Relaxed point defects in Sr3P2H4 (Pna21)

Each is one defect in a periodic cell, named by the atoms that it adds and removes. Nearby atoms may have rearranged, and its site needn't be the most stable one. Unless it was free, the lattice is the bulk crystal's, which may come from another functional.

One interstitial P atom (H64P33Sr48, charge -1), relaxed in r2SCAN+rVV10:
145
Lattice="7.0953 -8.8667 0 7.0953 8.8667 0 0 0 22.1894" pbc="T T T"
Sr 3.701 -2.191 0.048
Sr 0.14 -0.069 0.004
Sr 7.215 -0.056 0.016
Sr 7.223 4.388 0.017
Sr 7.195 -4.467 0.078
Sr 10.791 -2.138 0.056
H 11.026 -0.126 1.781
P 6.105 -6.85 1.917
H 7.464 -6.363 1.888
P 2.602 0.087 1.941
P 9.628 0.209 1.865
P 6.097 2.119 1.893
H 7.472 2.546 1.921
H 3.964 -0.381 1.973
H 10.953 3.939 2.007
P 9.655 4.562 1.967
P 6.128 6.51 2.003
H 7.475 7.019 1.951
P 6.208 -2.346 2.104
H 7.52 -1.753 2.093
H 3.817 3.849 2.05
P 9.779 -4.162 2.34
Sr 7.118 -4.772 3.973
Sr 3.723 -2.25 3.989
Sr 10.935 -1.579 3.971
Sr 0.239 -0.103 3.971
Sr 10.753 2.208 4.035
Sr 7.206 4.305 3.977
Sr 7.235 0.274 4.085
Sr 3.76 2.007 4.085
P 9.909 -4.122 4.581
H 8.479 2.382 4.706
H 8.287 -6.919 4.759
H 4.742 -4.486 4.78
H 4.804 -0.15 4.774
H 12.191 0.325 4.809
H 8.407 6.606 4.765
H 9.492 -0.131 5.426
H 5.976 2.406 5.4
H 7.117 -4.41 6.422
H 7.237 4.557 6.419
H 3.682 -2.224 6.47
H 11.137 -2.112 6.479
H 7.136 -0.185 6.48
H 0.171 -0.061 6.478
H 3.582 2.052 6.537
H 10.792 2.321 6.511
Sr 8.582 -2.186 7.086
Sr 4.823 4.322 7.134
Sr 8.368 -6.618 7.213
Sr 8.299 2.129 7.153
Sr 4.791 -4.39 7.3
Sr 4.837 0.032 7.262
Sr 11.872 0.082 7.259
Sr 8.336 6.645 7.287
P 9.437 -4.42 9.128
P 5.877 -6.608 9.186
P 5.895 -2.185 9.171
P 2.312 -0.009 9.189
P 9.396 -0.027 9.192
P 5.874 2.236 9.198
P 9.385 4.39 9.173
P 5.862 6.654 9.169
H 7.288 -2.184 9.526
H 3.72 4.431 9.543
H 7.246 -6.621 9.627
H 3.656 -4.487 9.629
H 3.682 -0.009 9.63
H 10.769 -0.002 9.623
H 7.249 2.26 9.618
H 7.208 6.677 9.687
Sr 6.944 -4.372 11.046
Sr 3.387 -2.251 11.044
Sr 10.481 -2.246 11.044
Sr 3.374 2.201 11.045
Sr 6.924 0.028 11.06
Sr 14.016 0.031 11.05
Sr 10.463 2.182 11.06
Sr 6.916 4.469 11.055
H 6.696 -7.046 13.044
H 3.142 0.407 13.048
P 8.032 -6.511 13.075
P 4.486 -4.569 13.077
H 10.239 -4.022 13.056
H 6.694 -2.612 13.063
P 8.034 -2.085 13.087
P 4.477 -0.131 13.08
P 11.577 -0.131 13.083
H 10.239 0.402 13.059
H 6.695 1.815 13.058
P 8.031 2.354 13.09
P 4.478 4.303 13.081
H 10.249 4.844 13.05
H 6.698 6.249 13.054
P 8.033 6.789 13.084
Sr 6.919 -4.385 15.025
Sr 3.37 -2.269 15.025
Sr 10.465 -2.269 15.029
Sr 6.917 0.051 15.028
Sr 14.012 0.055 15.028
Sr 3.367 2.165 15.024
Sr 10.467 2.166 15.032
Sr 6.915 4.489 15.028
H 5.785 -6.632 15.906
H 9.329 -4.454 15.903
H 5.783 -2.204 15.895
H 2.232 -0.015 15.902
H 9.332 -0.018 15.906
H 5.779 2.23 15.901
H 9.325 4.416 15.901
H 5.781 6.673 15.906
H 6.897 -4.423 17.559
H 3.35 -2.231 17.558
H 10.434 -2.246 17.56
H 6.89 -0.002 17.561
H 13.988 0.019 17.569
H 3.337 2.204 17.56
H 10.447 2.199 17.568
H 6.87 4.447 17.56
Sr 5.787 -6.637 18.394
Sr 9.323 -4.453 18.39
Sr 5.791 -2.208 18.379
Sr 2.228 -0.013 18.384
Sr 9.327 -0.028 18.392
Sr 5.773 2.233 18.382
Sr 9.328 4.415 18.38
Sr 5.776 6.656 18.392
P 8.289 -6.651 20.324
P 4.75 -4.397 20.288
P 8.292 -2.272 20.33
P 4.732 0.004 20.272
P 11.827 0.009 20.278
P 8.26 2.189 20.251
P 4.697 4.456 20.334
P 8.288 6.618 20.275
H 3.371 -0.031 20.737
H 10.48 4.499 20.741
H 6.929 6.602 20.749
H 6.928 -6.689 20.788
H 10.421 -4.403 20.776
H 6.919 -2.267 20.762
H 10.471 0.035 20.759
H 6.913 2.181 20.754
Sr 3.717 2.182 22.177
Sr 10.756 2.287 22.166

One interstitial P atom (H64P33Sr48, charge -3), relaxed in r2SCAN+rVV10:
145
Lattice="7.0953 -8.8667 0 7.0953 8.8667 0 0 0 22.1894" pbc="T T T"
Sr 7.231 -4.487 0.031
Sr 3.694 -2.149 0.011
Sr 10.789 -2.145 0.025
Sr 7.232 -0.056 0.027
Sr 0.154 -0.049 0.013
Sr 3.678 2.285 0.04
Sr 10.792 2.266 0.003
Sr 7.233 4.383 0.005
P 9.643 -4.295 1.795
P 6.116 -6.809 1.917
H 3.971 -4.825 1.936
P 6.117 -2.335 1.933
H 3.933 -0.383 1.944
P 9.663 0.16 1.934
P 6.139 2.117 1.924
H 7.493 2.608 1.921
P 9.724 4.56 1.91
P 6.149 6.503 1.935
H 7.49 7.032 1.918
H 7.433 -6.235 1.995
H 7.443 -1.78 2
P 2.586 0.124 1.956
H 3.889 4.082 1.983
H 10.948 -0.472 2.068
Sr 7.385 4.404 3.945
Sr 7.277 -4.464 4.049
Sr 3.728 -2.171 3.958
Sr 0.105 -0.107 3.955
Sr 7.22 0.05 3.967
Sr 10.836 2.231 3.96
Sr 10.74 -2.328 4.078
Sr 3.663 2.354 4.063
H 8.173 -6.965 4.752
H 4.682 -4.417 4.772
H 8.253 -1.898 4.758
H 4.859 -0.098 4.785
H 11.921 0.091 4.775
H 8.43 2.213 4.775
H 5.251 4.405 4.756
H 8.424 6.634 4.772
P 9.608 -4.436 5.605
H 6.892 -4.447 6.538
H 3.684 -2.213 6.481
H 0.154 -0.119 6.477
H 7.253 0.094 6.489
H 3.966 1.977 6.537
H 10.785 2.231 6.482
H 7.471 4.425 6.48
H 11.061 -1.979 6.552
Sr 8.467 -6.526 7.191
Sr 8.473 -2.357 7.202
Sr 4.844 4.435 7.207
Sr 4.731 -4.424 7.313
Sr 4.891 -0.059 7.299
Sr 11.985 0.074 7.296
Sr 8.372 2.193 7.3
Sr 8.368 6.652 7.3
P 2.355 -0.007 9.214
P 9.449 -0.029 9.214
P 5.926 2.219 9.236
P 5.926 6.682 9.236
P 5.881 -6.61 9.258
P 5.883 -2.221 9.259
P 9.42 4.412 9.265
P 9.435 -4.457 9.39
H 7.277 -6.59 9.603
H 7.278 -2.237 9.608
H 3.692 -4.459 9.719
H 3.724 -0.031 9.665
H 10.819 -0.01 9.664
H 7.275 2.229 9.744
H 3.746 4.414 9.689
H 7.274 6.685 9.746
Sr 6.96 -4.405 11.108
Sr 3.404 -2.237 11.093
Sr 10.513 -2.241 11.087
Sr 6.962 0.006 11.079
Sr 14.063 0.057 11.081
Sr 3.421 2.184 11.09
Sr 10.503 2.172 11.097
Sr 6.935 4.462 11.09
H 6.719 -7.065 13.111
P 8.052 -6.526 13.138
P 4.503 -4.567 13.13
H 10.282 -4.032 13.073
H 6.728 -2.615 13.09
P 8.062 -2.074 13.138
P 4.511 -0.137 13.128
P 11.608 -0.13 13.128
H 3.18 0.41 13.085
H 10.267 0.392 13.093
H 6.73 1.8 13.073
P 8.059 2.352 13.122
P 4.519 4.297 13.14
H 10.266 4.842 13.088
H 6.726 6.242 13.084
P 8.057 6.788 13.122
Sr 6.937 -4.377 15.062
Sr 3.39 -2.271 15.061
Sr 10.487 -2.275 15.059
Sr 14.031 0.049 15.061
Sr 6.935 0.059 15.059
Sr 3.386 2.165 15.063
Sr 10.485 2.162 15.06
Sr 6.939 4.488 15.059
H 5.797 -6.633 15.914
H 9.345 -4.451 15.923
H 5.797 -2.196 15.915
H 2.253 -0.022 15.912
H 9.347 -0.014 15.912
H 5.802 2.238 15.914
H 9.347 4.415 15.911
H 5.805 6.667 15.913
H 6.901 -4.415 17.56
H 3.353 -2.231 17.557
H 10.45 -2.229 17.555
H 6.902 0.022 17.555
H 14 0.012 17.555
H 3.354 2.2 17.558
H 10.448 2.203 17.556
H 6.912 4.449 17.555
Sr 5.797 -6.631 18.393
Sr 9.348 -4.446 18.412
Sr 5.797 -2.194 18.397
Sr 2.25 -0.013 18.395
Sr 9.343 -0.017 18.395
Sr 5.793 2.237 18.399
Sr 9.347 4.416 18.395
Sr 5.795 6.666 18.396
P 8.286 -6.68 20.248
P 11.844 0.028 20.246
P 4.754 4.461 20.243
P 4.746 -4.404 20.25
P 8.287 -2.229 20.252
P 4.743 0.031 20.257
P 8.293 2.191 20.253
P 8.297 6.627 20.252
H 10.495 0.038 20.742
H 10.493 4.482 20.749
H 6.947 6.612 20.748
H 6.939 -6.689 20.751
H 10.52 -4.378 20.793
H 6.94 -2.262 20.756
H 3.392 0.066 20.75
H 6.944 2.168 20.75

One interstitial P atom (H64P33Sr48, charge +2, atomic moments summing to 0.5 μB), loosely relaxed in r2SCAN+rVV10:
145
Lattice="7.0953 -8.8667 0 7.0953 8.8667 0 0 0 22.1894" pbc="T T T"
Sr 3.701 -2.166 -0.001
Sr 10.776 2.223 -0.001
P 4.959 4.457 1.886
P 6.016 6.325 1.91
P 6.153 -6.804 2.01
H 7.472 -6.226 1.984
H 3.908 -4.804 1.98
P 9.717 -4.341 2.021
P 6.169 -2.273 2
H 7.55 -1.874 1.982
H 3.955 -0.272 1.98
P 9.702 -0.09 1.999
P 2.611 0.246 1.996
H 11.101 0.205 1.977
P 6.155 2.081 2.005
H 7.38 2.838 1.958
H 2.608 3.075 1.983
P 9.648 4.552 1.984
H 6.233 6.653 3.319
Sr 7.185 -4.429 4.037
Sr 3.709 -2.151 3.961
Sr 7.312 -0.072 4.04
Sr 10.788 2.226 3.967
Sr 10.787 -2.198 4.102
Sr 0.3 0.116 4.061
Sr 3.824 2.278 4.118
Sr 7.356 4.376 4.092
H 8.475 -6.567 4.809
H 4.803 -4.419 4.782
H 8.405 -2.263 4.817
H 12.029 -0.051 4.76
H 4.889 0.056 4.807
H 8.382 2.187 4.805
H 8.339 6.681 4.762
H 4.928 4.516 4.904
H 3.745 -2.179 6.421
H 10.861 2.204 6.419
H 7.276 -4.424 6.476
H 10.84 -2.179 6.506
H 7.326 -0.024 6.479
H 0.258 0.065 6.487
H 3.794 2.249 6.525
H 7.359 4.425 6.502
Sr 4.849 -4.411 7.336
Sr 11.98 0.027 7.339
Sr 8.431 6.664 7.347
Sr 8.44 -6.617 7.377
Sr 8.42 -2.226 7.371
Sr 4.878 0.015 7.358
Sr 8.434 2.197 7.363
Sr 4.892 4.473 7.405
P 5.922 -6.613 9.197
P 9.479 -4.433 9.226
P 5.92 -2.192 9.203
P 2.385 -0.005 9.203
P 9.486 -0.013 9.205
P 5.94 2.24 9.207
P 9.478 4.426 9.194
P 5.944 6.698 9.205
H 7.276 -6.6 9.682
H 3.734 -4.452 9.688
H 7.275 -2.185 9.685
H 3.737 -0.02 9.694
H 10.842 -0.028 9.683
H 7.29 2.257 9.704
H 3.733 4.415 9.721
H 7.297 6.703 9.692
Sr 6.973 -4.384 11.124
Sr 3.431 -2.248 11.119
Sr 10.535 -2.239 11.128
Sr 6.984 0.043 11.121
Sr 14.079 0.061 11.122
Sr 3.44 2.182 11.125
Sr 10.529 2.186 11.117
Sr 6.987 4.486 11.123
H 6.718 -7.008 13.075
P 8.072 -6.519 13.086
P 4.518 -4.548 13.086
H 10.267 -4.063 13.068
H 6.716 -2.573 13.074
P 8.073 -2.092 13.086
P 4.524 -0.115 13.084
P 11.623 -0.108 13.087
H 3.168 0.366 13.071
H 10.268 0.38 13.072
H 6.72 1.858 13.071
P 8.075 2.344 13.085
P 4.528 4.321 13.084
H 10.259 4.806 13.073
H 6.715 6.298 13.072
P 8.071 6.781 13.084
Sr 6.952 -4.383 15.032
Sr 3.411 -2.254 15.032
Sr 10.511 -2.255 15.028
Sr 6.961 0.045 15.028
Sr 14.056 0.059 15.033
Sr 3.415 2.177 15.027
Sr 10.509 2.176 15.037
Sr 6.963 4.487 15.03
H 5.824 -6.629 15.896
H 9.366 -4.441 15.87
H 5.819 -2.201 15.885
H 2.278 -0.01 15.883
H 9.373 -0.007 15.88
H 5.833 2.235 15.869
H 9.378 4.422 15.886
H 5.833 6.678 15.877
H 10.475 -2.211 17.549
H 3.378 2.199 17.548
H 6.912 -4.423 17.564
H 3.37 -2.224 17.565
H 6.938 -0.004 17.558
H 14.033 0.037 17.567
H 10.477 2.2 17.572
H 6.947 4.453 17.564
Sr 9.364 -4.442 18.316
Sr 5.797 -2.219 18.338
Sr 2.282 0.009 18.338
Sr 9.38 -0.029 18.334
Sr 5.826 2.214 18.308
Sr 9.373 4.425 18.339
Sr 5.826 6.689 18.323
Sr 5.807 -6.631 18.359
P 4.787 4.463 20.151
P 8.325 -6.629 20.288
P 4.724 -4.421 20.306
P 8.288 -2.258 20.263
P 4.787 0.005 20.267
P 11.885 0.012 20.31
P 8.328 2.159 20.254
P 8.321 6.669 20.28
H 6.956 -6.654 20.734
H 10.543 -4.424 20.685
H 6.92 -2.239 20.707
H 3.42 0.005 20.72
H 10.508 0.052 20.731
H 6.954 2.122 20.687
H 6.947 6.702 20.715
H 10.456 4.461 20.765
Sr 10.757 -2.204 22.035
Sr 3.798 2.254 22.02
Sr 7.325 4.385 21.985
Sr 7.163 -4.44 22.138
Sr 7.288 -0.064 22.128
Sr 0.237 0.037 22.136

One interstitial P atom (H64P33Sr48, charge -2, atomic moments summing to 0.4 μB), relaxed in r2SCAN+rVV10:
145
Lattice="7.0953 -8.8667 0 7.0953 8.8667 0 0 0 22.1894" pbc="T T T"
Sr 7.228 -4.48 0
Sr 3.683 -2.161 0.012
Sr 10.784 -2.148 0.003
Sr 0.142 -0.05 0.007
Sr 7.223 -0.044 0.023
Sr 3.672 2.283 0.026
Sr 10.784 2.268 0.004
Sr 7.222 4.387 0.009
P 9.643 -4.292 1.803
P 6.116 -6.805 1.928
H 7.454 -6.274 1.947
P 6.117 -2.333 1.939
H 3.923 -0.387 1.948
P 9.658 0.164 1.948
H 7.455 7.024 1.944
H 3.93 -4.824 1.964
H 7.443 -1.777 2
H 10.962 -0.438 2.027
P 2.572 0.109 1.955
P 6.108 2.123 1.951
H 7.468 2.599 1.957
H 3.873 4.054 2.014
P 9.682 4.561 1.954
P 6.111 6.501 1.957
Sr 7.284 -4.484 3.936
Sr 3.711 -2.184 3.955
Sr 10.674 -2.228 4.039
Sr 0.095 -0.118 3.954
Sr 7.205 0.054 3.967
Sr 3.595 2.257 4.044
Sr 10.814 2.254 3.956
Sr 7.254 4.393 3.958
H 8.227 -7 4.762
H 4.785 -4.421 4.774
H 8.283 -1.866 4.778
H 4.835 -0.087 4.787
H 11.908 0.096 4.779
H 8.399 2.241 4.789
H 4.973 4.422 4.789
H 8.393 6.599 4.785
P 9.602 -4.435 5.598
H 7.141 -4.438 6.471
H 3.714 -2.24 6.475
H 11.03 -1.962 6.541
H 0.17 -0.116 6.481
H 7.266 0.093 6.491
H 3.925 1.959 6.537
H 10.813 2.259 6.476
H 7.334 4.421 6.485
Sr 8.527 -6.62 7.219
Sr 8.529 -2.268 7.226
Sr 4.849 -4.422 7.294
Sr 4.903 -0.063 7.304
Sr 11.998 0.077 7.299
Sr 8.382 2.208 7.303
Sr 4.814 4.441 7.313
Sr 8.378 6.635 7.301
P 5.928 -6.604 9.228
P 5.927 -2.225 9.233
P 2.371 -0.031 9.217
P 9.466 -0.011 9.217
P 5.929 2.213 9.238
P 9.458 4.412 9.221
P 5.929 6.691 9.239
P 9.464 -4.458 9.366
H 7.311 -6.588 9.618
H 7.312 -2.235 9.621
H 3.73 -4.46 9.668
H 3.741 -0.036 9.662
H 10.836 -0.011 9.66
H 7.281 2.231 9.735
H 7.281 6.685 9.738
H 3.745 4.407 9.784
Sr 6.976 -4.402 11.119
Sr 3.424 -2.253 11.095
Sr 10.52 -2.236 11.107
Sr 6.975 0.01 11.091
Sr 14.075 0.056 11.094
Sr 3.428 2.17 11.11
Sr 10.522 2.181 11.097
Sr 6.957 4.465 11.095
H 6.717 -7.054 13.108
P 8.057 -6.528 13.131
P 4.509 -4.564 13.118
H 10.28 -4.041 13.077
H 6.722 -2.607 13.093
P 8.062 -2.08 13.131
P 4.516 -0.139 13.117
P 11.612 -0.121 13.119
H 3.179 0.394 13.089
H 10.268 0.394 13.086
H 6.733 1.809 13.067
P 8.066 2.35 13.109
P 4.523 4.3 13.131
H 10.267 4.836 13.088
H 6.726 6.25 13.08
P 8.063 6.783 13.109
Sr 6.941 -4.381 15.066
Sr 3.39 -2.268 15.06
Sr 10.49 -2.27 15.059
Sr 14.038 0.046 15.061
Sr 6.94 0.058 15.059
Sr 3.39 2.168 15.064
Sr 10.486 2.166 15.058
Sr 6.945 4.484 15.057
H 5.8 -6.632 15.908
H 9.35 -4.449 15.916
H 5.798 -2.197 15.91
H 2.26 -0.021 15.91
H 9.353 -0.012 15.908
H 5.804 2.235 15.909
H 9.354 4.417 15.907
H 5.807 6.668 15.906
H 6.899 -4.414 17.561
H 3.354 -2.23 17.558
H 10.453 -2.226 17.556
H 6.901 0.022 17.555
H 14 0.013 17.555
H 3.356 2.201 17.56
H 10.45 2.206 17.557
H 6.91 4.45 17.554
Sr 5.798 -6.629 18.391
Sr 9.342 -4.444 18.404
Sr 5.795 -2.194 18.395
Sr 2.247 -0.015 18.396
Sr 9.339 -0.011 18.393
Sr 5.794 2.234 18.397
Sr 9.34 4.418 18.392
Sr 5.797 6.668 18.392
P 4.749 4.461 20.247
P 8.285 -6.679 20.255
P 4.736 -4.404 20.257
P 8.283 -2.225 20.257
P 4.739 0.028 20.267
P 11.841 0.032 20.253
P 8.289 2.197 20.267
P 8.291 6.625 20.265
H 6.934 -6.693 20.748
H 10.488 0.047 20.741
H 6.935 2.177 20.75
H 10.48 4.478 20.748
H 6.936 6.611 20.746
H 10.506 -4.381 20.773
H 6.934 -2.245 20.752
H 3.386 0.057 20.753

One interstitial H atom (H65P32Sr48, charge +1), loosely relaxed in r2SCAN+rVV10:
145
Lattice="7.0953 -8.8667 0 7.0953 8.8667 0 0 0 22.1894" pbc="T T T"
Sr 7.235 -4.474 0.016
Sr 3.688 -2.176 0.016
Sr 10.779 -2.172 0.015
Sr 0.136 -0.042 0.017
Sr 7.232 -0.039 0.017
Sr 3.684 2.257 0.015
Sr 10.784 2.26 0.015
Sr 7.233 4.391 0.02
P 6.141 -6.774 1.991
H 7.49 -6.273 1.98
H 3.943 -4.813 1.98
P 9.689 -4.307 1.99
P 6.141 -2.341 1.99
H 7.49 -1.837 1.98
H 3.942 -0.378 1.979
H 11.037 -0.377 1.981
P 2.593 0.125 1.99
P 9.689 0.127 1.99
P 6.138 2.093 1.991
H 7.489 2.592 1.98
H 3.942 4.055 1.98
P 9.69 4.56 1.99
P 6.137 6.525 1.991
H 7.487 7.027 1.978
Sr 7.255 -4.477 3.947
Sr 3.709 -2.172 3.948
Sr 10.8 -2.169 3.95
Sr 0.158 -0.048 3.946
Sr 7.255 -0.042 3.947
Sr 7.255 4.387 3.946
Sr 3.705 2.261 3.95
Sr 10.803 2.264 3.951
H 8.384 -6.668 4.795
H 4.846 -4.418 4.801
H 8.384 -2.229 4.797
H 4.841 0.017 4.798
H 11.935 0.015 4.799
H 8.388 2.205 4.799
H 4.841 4.45 4.797
H 8.388 6.631 4.794
H 7.294 -4.445 6.468
H 3.743 -2.204 6.466
H 10.827 -2.202 6.47
H 0.187 -0.02 6.465
H 7.284 -0.004 6.467
H 3.732 2.228 6.47
H 10.837 2.232 6.468
H 7.285 4.419 6.466
Sr 8.385 -6.671 7.266
Sr 4.861 -4.418 7.281
Sr 8.389 -2.222 7.27
Sr 4.852 0.014 7.274
Sr 11.943 0.018 7.277
Sr 8.398 2.214 7.275
Sr 4.847 4.449 7.271
Sr 8.398 6.624 7.268
P 5.905 -6.633 9.201
P 9.443 -4.455 9.183
P 5.908 -2.186 9.2
P 2.336 -0.05 9.17
P 9.434 0.001 9.182
P 5.893 2.252 9.195
P 9.483 4.414 9.186
P 5.892 6.668 9.187
H 3.704 -0.078 9.62
H 10.801 0.013 9.632
H 3.713 4.41 9.643
H 7.258 6.721 9.636
H 7.27 -6.634 9.66
H 3.747 -4.464 9.656
H 7.272 -2.174 9.66
H 7.255 2.22 9.656
Sr 10.442 -2.205 11.003
Sr 3.335 2.125 10.971
Sr 7.043 4.488 11.021
Sr 6.946 -4.397 11.092
Sr 3.429 -2.249 11.102
Sr 6.943 0.049 11.095
Sr 14.034 0.024 11.098
Sr 10.509 2.176 11.103
H 6.715 -6.958 13.072
P 8.088 -6.528 13.085
P 4.506 -4.554 13.087
H 10.258 -4.325 13.067
H 6.747 -2.621 13.071
P 8.085 -2.089 13.085
P 11.6 -0.21 13.086
P 4.477 -0.014 13.087
H 10.251 0.298 13.073
H 3.095 0.382 13.072
H 6.722 1.785 13.075
P 8.031 2.384 13.092
H 4.563 2.93 13.08
P 4.584 4.36 13.069
H 10.25 4.808 13.08
H 6.732 6.236 13.071
P 8.063 6.774 13.089
Sr 6.931 -4.391 15.057
Sr 3.409 -2.252 15.065
Sr 10.418 -2.207 15.142
Sr 14.015 0.026 15.062
Sr 6.926 0.06 15.062
Sr 10.491 2.169 15.061
Sr 7.018 4.503 15.126
Sr 3.31 2.12 15.168
H 5.813 -6.645 15.877
H 9.392 -4.458 15.888
H 5.818 -2.182 15.878
H 2.243 -0.018 15.914
H 9.339 -0.01 15.9
H 5.749 2.286 15.883
H 9.388 4.425 15.902
H 5.764 6.625 15.891
H 6.914 -4.419 17.539
H 3.362 -2.223 17.549
H 6.894 0.038 17.543
H 13.99 -0.004 17.549
H 10.451 2.202 17.548
H 10.426 -2.214 17.588
H 3.33 2.183 17.6
H 6.932 4.446 17.583
Sr 5.792 -6.639 18.401
Sr 9.332 -4.444 18.431
Sr 5.795 -2.198 18.403
Sr 2.232 -0.035 18.433
Sr 9.333 0.002 18.422
Sr 5.789 2.236 18.421
Sr 9.36 4.422 18.419
Sr 5.787 6.664 18.42
P 8.279 -6.676 20.287
P 4.749 -4.41 20.286
P 8.28 -2.233 20.287
P 4.741 0.02 20.288
P 11.834 0.026 20.287
P 8.286 2.2 20.293
P 4.738 4.457 20.289
P 8.284 6.621 20.296
H 6.923 -6.682 20.766
H 10.476 -4.399 20.767
H 6.924 -2.25 20.767
H 3.384 0.035 20.766
H 10.477 0.033 20.764
H 6.928 2.188 20.768
H 10.486 4.467 20.763
H 6.926 6.611 20.77

Sr in place of one P atom (H64P31Sr49, charge +1), relaxed in r2SCAN+rVV10:
144
Lattice="7.0953 -8.8667 0 7.0953 8.8667 0 0 0 22.1894" pbc="T T T"
Sr 0.168 -0.036 0.056
Sr 10.806 2.249 0.071
Sr 7.238 4.374 0.053
Sr 3.692 -2.185 0.156
Sr 7.399 -0.265 0.526
H 7.464 -6.233 1.942
H 3.92 3.977 1.868
P 6.141 -6.799 2
H 3.96 -4.838 2.023
P 9.686 -4.342 1.953
P 2.591 0.091 2.038
P 6.185 2.067 2.045
H 7.53 2.58 2.029
P 9.699 4.515 2.022
P 6.147 6.493 1.982
H 7.495 7 1.984
H 11.152 -0.455 2.085
H 3.95 -0.376 2.076
P 9.825 0.099 2.085
P 6.15 -2.435 2.167
H 7.54 -2.099 2.339
Sr 7.28 -4.551 4.008
Sr 3.711 -2.213 4.044
Sr 10.828 -2.238 3.987
Sr 0.162 -0.076 3.99
Sr 3.719 2.247 3.955
Sr 10.842 2.251 4.03
Sr 7.266 4.369 3.999
Sr 7.285 -0.047 4.12
H 8.399 -6.71 4.813
H 8.422 -2.25 4.838
H 4.859 -0.012 4.835
H 11.958 -0.019 4.829
H 8.414 2.171 4.842
H 4.85 4.424 4.804
H 8.381 6.598 4.822
H 4.848 -4.464 4.852
H 7.302 -4.48 6.493
H 3.735 -2.227 6.506
H 10.85 -2.241 6.483
H 0.203 -0.042 6.484
H 7.293 -0.027 6.544
H 3.744 2.211 6.459
H 10.847 2.203 6.509
H 7.291 4.395 6.485
Sr 8.405 -6.694 7.311
Sr 4.858 -4.443 7.331
Sr 8.411 -2.262 7.329
Sr 4.842 -0.001 7.329
Sr 11.95 -0.016 7.316
Sr 8.411 2.191 7.338
Sr 4.851 4.418 7.305
Sr 8.394 6.61 7.322
P 5.905 -6.654 9.195
P 9.455 -4.479 9.193
P 5.903 -2.211 9.196
P 2.351 -0.044 9.196
P 9.455 -0.043 9.199
P 5.903 2.221 9.198
P 9.453 4.393 9.206
P 5.899 6.641 9.196
H 7.262 -6.646 9.673
H 3.715 -4.487 9.682
H 7.26 -2.191 9.675
H 3.707 -0.059 9.677
H 10.812 -0.046 9.676
H 7.26 2.223 9.674
H 3.717 4.397 9.67
H 7.257 6.655 9.673
Sr 6.949 -4.41 11.07
Sr 3.407 -2.276 11.087
Sr 10.497 -2.268 11.095
Sr 6.955 0.023 11.09
Sr 14.037 0.01 11.082
Sr 3.407 2.162 11.07
Sr 10.5 2.156 11.101
Sr 6.953 4.447 11.085
H 6.67 -7.031 13.04
P 8.037 -6.582 13.023
H 10.241 -4.037 13.043
H 3.125 0.335 13.036
H 6.69 6.296 13.02
P 4.483 -4.584 13.08
H 6.692 -2.611 13.056
P 8.038 -2.099 13.071
P 4.484 -0.137 13.067
P 11.572 -0.131 13.1
H 10.218 0.358 13.067
H 6.682 1.841 13.065
P 8.042 2.315 13.085
P 4.489 4.31 13.064
H 10.231 4.79 13.053
P 8.05 6.768 13.06
Sr 6.969 -4.476 14.929
Sr 3.379 -2.265 15.012
Sr 10.477 -2.279 15.034
Sr 6.865 0.023 15.016
Sr 14.013 0.025 15.025
Sr 3.336 2.178 14.954
Sr 10.46 2.152 15.049
Sr 6.954 4.525 14.961
H 5.825 -2.36 15.761
H 5.778 2.321 15.752
H 5.777 -6.686 15.887
H 9.318 -4.364 15.895
H 2.233 -0.028 15.887
H 9.354 4.428 15.915
H 5.824 6.681 15.893
H 9.201 -0.038 16
H 6.963 -4.648 17.437
H 3.246 2.348 17.411
H 10.574 -2.225 17.542
H 6.128 -0.05 17.521
H 6.904 4.531 17.499
H 3.447 -2.2 17.594
H 14.021 0.014 17.57
H 10.484 2.183 17.592
Sr 5.822 -2.723 18.11
Sr 5.579 2.563 18.098
Sr 5.827 -6.693 18.389
Sr 9.315 -4.361 18.424
Sr 9.532 -0.11 18.434
Sr 2.264 0.057 18.36
Sr 9.306 4.383 18.381
Sr 5.862 6.695 18.397
H 4.138 1.056 19.559
Sr 6.147 -0.067 19.886
P 8.066 -2.18 20.207
P 8.125 2.081 20.214
P 8.3 -6.676 20.296
P 4.68 -4.351 20.318
P 11.874 0.046 20.338
P 4.772 4.453 20.301
P 8.38 6.614 20.294
H 6.764 2.441 20.541
H 10.401 4.286 20.672
H 6.944 -6.678 20.78
H 10.509 -4.473 20.77
H 10.514 -0.012 20.81
H 7.023 6.738 20.76
H 4.983 -0.161 21.861
Sr 3.739 2.063 22.114
Sr 7.233 -4.425 22.166
Sr 10.78 -2.223 22.163
